Relaxed surfaces of Ag2NiMnO4 (P2/m)

Miller indices refer to the conventional cell with roughly a = 5.2 Å, b = 2.9 Å, c = 6.4 Å, beta = 106.3°. A slab's termination, or an adsorbate's site, needn't be the most stable one. Unless it was free, the lattice is the bulk crystal's, which may come from another functional.

A (11-1) slab (20 Ag, 10 Mn, 10 Ni and 40 O atoms), relaxed in r2SCAN+U:
80
Lattice="5.9683 0 0 -0.1187 12.7587 0 0 0 25.5275" pbc="T T F"
O 0.058 1.93 7.307
O 3.004 1.906 7.331
O -0.04 8.286 7.331
O 2.983 8.309 7.307
Mn 1.535 3.008 7.814
Ag 2.99 6.292 7.794
Mn 4.459 9.388 7.814
Ag -0.053 12.672 7.794
Ni 4.508 2.999 7.872
Ag -0.008 6.298 7.871
Ni 1.464 9.379 7.872
Ag 2.917 12.677 7.871
O 2.996 4.239 8.223
O -0.048 10.618 8.223
O 0.044 4.25 8.38
O 2.969 10.63 8.38
O 4.583 2.63 9.834
O 1.539 9.01 9.834
O 1.414 2.614 9.901
O 4.338 8.993 9.901
Ag 1.53 0.615 10.337
Ag 4.527 0.615 10.291
Mn 0.023 3.8 10.307
Ni 3.002 3.809 10.289
Ag 1.484 6.994 10.291
Ag 4.454 6.994 10.337
Ni -0.042 10.188 10.289
Mn 2.948 10.179 10.307
O 1.427 4.992 10.78
O 4.351 11.372 10.78
O 4.566 5.004 10.885
O 1.523 11.383 10.885
O 5.911 3.335 12.178
O 2.867 9.714 12.178
O 3.111 3.356 12.28
O 0.068 9.735 12.28
Ag 0.071 1.336 12.764
Ag 3.055 1.336 12.764
Ni 1.533 4.525 12.764
Mn 4.518 4.525 12.764
Ag 0.012 7.715 12.764
Ag 2.996 7.715 12.764
Mn 1.474 10.905 12.764
Ni 4.458 10.905 12.764
O -0.044 5.695 13.247
O 2.88 12.074 13.247
O 3.125 5.716 13.349
O 0.081 12.095 13.349
O 4.469 4.047 14.643
O 1.425 10.426 14.643
O 1.64 4.058 14.747
O 4.565 10.438 14.747
Ag 1.583 2.057 15.237
Ag 4.581 2.056 15.191
Ni 0.065 5.242 15.238
Mn 3.044 5.251 15.221
Ag 1.537 8.436 15.191
Ag 4.508 8.436 15.237
Mn 0 11.63 15.221
Ni 2.99 11.621 15.238
O 4.697 0.057 15.626
O 1.653 6.437 15.626
O 1.527 0.041 15.694
O 4.452 6.42 15.694
O 3.023 4.8 17.147
O -0.021 11.18 17.147
O 0.071 4.812 17.305
O 2.996 11.191 17.305
Ag 0.077 2.758 17.733
Ag 3.075 2.753 17.656
Mn 1.532 6.042 17.714
Ni 4.528 6.051 17.656
Ag 0.031 9.132 17.656
Ag 3.002 9.138 17.733
Ni 1.484 12.43 17.656
Mn 4.457 12.422 17.714
O 0.084 0.742 18.22
O 3.107 0.765 18.197
O 0.063 7.144 18.197
O 3.008 7.121 18.22

A (100) slab (12 Ag, 6 Mn, 6 Ni and 24 O atoms), relaxed in r2SCAN+U with the first 16 atoms held:
48
Lattice="2.9484 0 0 0 12.8477 0 0 0 27.948" pbc="T T F"
O 1.474 2.778 12.175
O 1.474 9.202 12.175
Ag 1.474 0.737 12.626
Mn 0 3.949 12.626
Ag 1.474 7.161 12.626
Mn 0 10.373 12.626
O 1.474 5.12 13.076
O 1.474 11.544 13.076
O 0 3.449 14.454
O 0 9.873 14.454
Ag 0 1.474 15.114
Ni 1.474 4.686 15.114
Ag 0 7.898 15.114
Ni 1.474 11.11 15.114
O 0 5.924 15.773
O 0 12.348 15.773
O 1.474 1.294 7.125
O 1.474 7.718 7.125
Ag 1.474 5.687 7.622
Ag 1.474 12.11 7.622
Mn 0 2.366 7.687
Mn 0 8.789 7.687
O 1.474 3.623 7.988
O 1.474 10.047 7.988
O 0 1.961 9.604
O 0 8.385 9.604
Ni 1.474 3.209 10.128
Ni 1.474 9.633 10.128
Ag 0 6.403 10.162
Ag 0 12.827 10.162
O 0 4.433 10.79
O 0 10.857 10.79
O 1.474 4.285 17.181
O 1.474 10.709 17.181
Ag 1.474 2.248 17.602
Mn 0 5.46 17.593
Ag 1.474 8.671 17.602
Mn 0 11.884 17.593
O 1.474 0.199 17.99
O 1.474 6.623 17.99
O 0 5.068 19.515
O 0 11.492 19.515
Ag 0 3.028 20.037
Ni 1.474 6.348 20.002
Ag 0 9.452 20.037
Ni 1.474 12.772 20.002
O 0 1.037 20.492
O 0 7.46 20.492

A (010) slab (16 Ag, 8 Mn, 8 Ni and 32 O atoms), relaxed in r2SCAN+U with the first 32 atoms held:
64
Lattice="5.1892 0 0 1.5387 12.3182 0 0 0 24.7195" pbc="T T F"
Ag 2.595 0 10.148
O 2.447 2.085 10.148
Ni 4.277 3.08 10.148
O 0.917 4.074 10.148
Ag 0.769 6.159 10.148
O 5.811 8.244 10.148
Ni 2.451 9.239 10.148
O 4.281 10.233 10.148
Ag 0 0 11.623
O 5.26 2.08 11.623
Mn 1.682 3.08 11.623
O 3.293 4.079 11.623
Ag 3.364 6.159 11.623
O 3.435 8.239 11.623
Mn 5.046 9.239 11.623
O 1.468 10.238 11.623
Ag 2.595 0 13.097
O 2.447 2.085 13.097
Ni 4.277 3.08 13.097
O 0.917 4.074 13.097
Ag 0.769 6.159 13.097
O 5.811 8.244 13.097
Ni 2.451 9.239 13.097
O 4.281 10.233 13.097
Ag 0 0 14.571
O 5.26 2.08 14.571
Mn 1.682 3.08 14.571
O 3.293 4.079 14.571
Ag 3.364 6.159 14.571
O 3.435 8.239 14.571
Mn 5.046 9.239 14.571
O 1.468 10.238 14.571
Ag 2.595 0 7.334
O 2.622 2.068 7.313
Ni 4.277 3.08 7.348
O 0.742 4.092 7.313
Ag 0.769 6.159 7.334
O 5.985 8.227 7.313
Ni 2.451 9.239 7.348
O 4.106 10.251 7.313
Mn 1.682 3.08 8.594
Mn 5.046 9.239 8.594
Ag 0 0 8.667
O 5.276 2.048 8.661
O 3.277 4.111 8.661
Ag 3.364 6.159 8.667
O 3.451 8.208 8.661
O 1.452 10.27 8.661
Ag 2.595 0 16.008
O 2.53 2.057 15.96
O 0.834 4.102 15.96
Ag 0.769 6.159 16.008
O 5.894 8.216 15.96
O 4.198 10.261 15.96
Ni 4.277 3.08 16.141
Ni 2.451 9.239 16.141
Mn 1.682 3.08 17.431
Mn 5.046 9.239 17.431
Ag 0 0 17.514
Ag 3.364 6.159 17.514
O 5.361 2.057 17.595
O 3.192 4.102 17.595
O 3.536 8.216 17.595
O 1.367 10.262 17.595
